Relaxed crystal structures

MgZr4N5 (I4/m), relaxed in PBEsol:
{"group": "I4/m", "cell": {"a": 7.153, "c": 4.507}, "sites": [["Mg", "2a", 0, 0, 0], ["Zr", "8h", 0.2015, 0.3963, 0], ["N", "2b", 0, 0, 0.5], ["N", "8h", 0.0964, 0.7023, 0]]}
